Relaxed surfaces of Bi6MoO12 (R-3)

Miller indices refer to the conventional cell with roughly a = 10.4 Å, c = 9.5 Å. A slab's termination, or an adsorbate's site, needn't be the most stable one. Unless it was free, the lattice is the bulk crystal's, which may come from another functional.

A (11-20) slab with H added as an adsorbate (12 Bi, 1 H, 2 Mo and 24 O atoms, net moment 1 μB), relaxed in r2SCAN with the first 24 atoms held:
39
Lattice="6.7696 0 0 -2.4611 8.3028 0 0 0 24.2612" pbc="T T F"
Bi 3.168 5.247 6.149
O 2.034 3.055 6.497
Bi 0.011 3.599 6.84
O 3.945 7.133 6.86
O 1.365 5.693 7.043
O 6.268 1.543 7.266
Bi 3.341 1.73 7.59
O 4.281 4.288 7.626
O 1.832 0.237 7.86
Mo 6.752 0 8.252
O 2.376 8.113 8.824
O 0.063 4.037 8.907
Bi 0.933 6.47 9.029
O -1.937 6.805 9.374
O 2.947 2.54 9.527
O 0.172 1.137 9.827
Bi 4.375 4.684 9.767
O 2.327 5.262 10.155
Bi 1.087 3.02 10.517
Bi 4.452 1.132 11.244
O 0.751 7.193 11.607
O 5.367 3.015 11.934
Bi -1.297 7.77 11.994
O 2.592 1.611 12.235
O -1.688 5.692 12.481
Bi 2.149 5.939 12.825
O 5.505 0.263 12.931
O 0.739 4.34 13.013
Mo 5.52 4.121 13.438
O 3.566 4.005 13.837
Bi 2.165 2.491 14.141
O -1.198 8.153 14.149
O -0.805 2.784 14.678
O 1.71 6.822 14.779
Bi 5.536 0.64 14.966
O -0.995 5.424 15.197
O 3.507 1.174 15.3
Bi -0.05 7.407 15.686
H -0.892 4.787 15.912

A (11-20) slab with H added as an adsorbate (12 Bi, 1 H, 2 Mo and 24 O atoms, net moment 1 μB), relaxed in r2SCAN with the first 24 atoms held:
39
Lattice="6.7696 0 0 -2.4611 8.3028 0 0 0 24.2612" pbc="T T F"
Bi 3.168 5.247 6.149
O 2.034 3.055 6.497
Bi 0.011 3.599 6.84
O 3.945 7.133 6.86
O 1.365 5.693 7.043
O 6.268 1.543 7.266
Bi 3.341 1.73 7.59
O 4.281 4.288 7.626
O 1.832 0.237 7.86
Mo 6.752 0 8.252
O 2.376 8.113 8.824
O 0.063 4.037 8.907
Bi 0.933 6.47 9.029
O -1.937 6.805 9.374
O 2.947 2.54 9.527
O 0.172 1.137 9.827
Bi 4.375 4.684 9.767
O 2.327 5.262 10.155
Bi 1.087 3.02 10.517
Bi 4.452 1.132 11.244
O 0.751 7.193 11.607
O 5.367 3.015 11.934
Bi -1.297 7.77 11.994
O 2.592 1.611 12.235
O 5.05 5.635 12.351
Bi 2.184 6.01 12.749
O 5.487 0.151 12.919
O 0.791 4.356 12.972
Mo -1.068 4.172 13.471
O 3.612 4.003 14.073
Bi 2.101 2.265 14.195
O -1.126 8.228 14.151
O -0.726 2.659 14.526
O 1.737 6.778 14.758
H 3.653 4.431 14.942
Bi 5.496 0.573 14.973
O -0.989 5.391 15.001
O 3.525 1.183 15.329
Bi -0.114 7.135 15.66

A (11-20) slab (12 Bi, 2 Mo and 24 O atoms), relaxed in r2SCAN with the first 24 atoms held:
38
Lattice="6.7696 0 0 -2.4611 8.3028 0 0 0 24.2612" pbc="T T F"
Bi 3.168 5.247 6.149
O 2.034 3.055 6.497
Bi 0.011 3.599 6.84
O 3.945 7.133 6.86
O 1.365 5.693 7.043
O 6.268 1.543 7.266
Bi 3.341 1.73 7.59
O 4.281 4.288 7.626
O 1.832 0.237 7.86
Mo 6.752 0 8.252
O 2.376 8.113 8.824
O 0.063 4.037 8.907
Bi 0.933 6.47 9.029
O -1.937 6.805 9.374
O 2.947 2.54 9.527
O 0.172 1.137 9.827
Bi 4.375 4.684 9.767
O 2.327 5.262 10.155
Bi 1.087 3.02 10.517
Bi 4.452 1.132 11.244
O 0.751 7.193 11.607
O 5.367 3.015 11.934
Bi -1.297 7.77 11.994
O 2.592 1.611 12.235
O 5.034 5.631 12.273
Bi 2.147 5.94 12.743
O 5.49 0.144 12.89
O 0.709 4.326 12.942
Mo -1.228 4.155 13.482
O 3.685 3.941 13.867
O -1.189 8.192 14.137
Bi 2.194 2.413 14.169
O -0.757 2.644 14.505
O 1.724 6.761 14.724
O -0.902 5.377 14.835
Bi 5.53 0.566 14.936
O 3.509 1.111 15.277
Bi -0.083 7.216 15.608

A (11-20) slab (12 Bi, 2 Mo and 24 O atoms), relaxed in HSE06+D4 with the first 24 atoms held:
38
Lattice="6.7696 0 0 -2.4611 8.3028 0 0 0 24.2612" pbc="T T F"
Bi 3.168 5.247 6.149
O 2.034 3.055 6.497
Bi 0.011 3.599 6.84
O 3.945 7.133 6.86
O 1.365 5.693 7.043
O 6.268 1.543 7.266
Bi 3.341 1.73 7.59
O 4.281 4.288 7.626
O 1.832 0.237 7.86
Mo 6.752 0 8.252
O 2.376 8.113 8.824
O 0.063 4.037 8.907
Bi 0.933 6.47 9.029
O -1.937 6.805 9.374
O 2.947 2.54 9.527
O 0.172 1.137 9.827
Bi 4.375 4.684 9.767
O 2.327 5.262 10.155
Bi 1.087 3.02 10.517
Bi 4.452 1.132 11.244
O 0.751 7.193 11.607
O 5.367 3.015 11.934
Bi -1.297 7.77 11.994
O 2.592 1.611 12.235
O 5.065 5.622 12.261
Bi 2.115 5.929 12.702
O 5.5 0.178 12.861
O 0.721 4.323 12.903
Mo 5.529 4.153 13.453
O 3.71 3.934 13.848
Bi 2.205 2.424 14.139
O -1.182 8.179 14.109
O -0.748 2.664 14.471
O 1.71 6.78 14.66
O -0.882 5.362 14.786
Bi 5.518 0.598 14.887
O 3.514 1.127 15.225
Bi -0.081 7.196 15.55

A (11-20) slab with H added as an adsorbate (12 Bi, 1 H, 2 Mo and 24 O atoms, net moment 1 μB), relaxed in HSE06+D4 with the first 24 atoms held:
39
Lattice="6.7696 0 0 -2.4611 8.3028 0 0 0 24.2612" pbc="T T F"
Bi 3.168 5.247 6.149
O 2.034 3.055 6.497
Bi 0.011 3.599 6.84
O 3.945 7.133 6.86
O 1.365 5.693 7.043
O 6.268 1.543 7.266
Bi 3.341 1.73 7.59
O 4.281 4.288 7.626
O 1.832 0.237 7.86
Mo 6.752 0 8.252
O 2.376 8.113 8.824
O 0.063 4.037 8.907
Bi 0.933 6.47 9.029
O -1.937 6.805 9.374
O 2.947 2.54 9.527
O 0.172 1.137 9.827
Bi 4.375 4.684 9.767
O 2.327 5.262 10.155
Bi 1.087 3.02 10.517
Bi 4.452 1.132 11.244
O 0.751 7.193 11.607
O 5.367 3.015 11.934
Bi -1.297 7.77 11.994
O 2.592 1.611 12.235
O -1.661 5.692 12.459
Bi 2.133 5.941 12.787
O 5.518 0.286 12.897
O 0.747 4.349 12.968
Mo 5.527 4.133 13.409
O 3.583 4.01 13.805
Bi 2.191 2.516 14.109
O -1.195 8.146 14.117
O -0.801 2.805 14.64
O 1.703 6.834 14.715
Bi 5.535 0.676 14.913
O 3.516 1.18 15.233
O -0.975 5.43 15.165
Bi -0.036 7.408 15.627
H -0.861 4.789 15.871
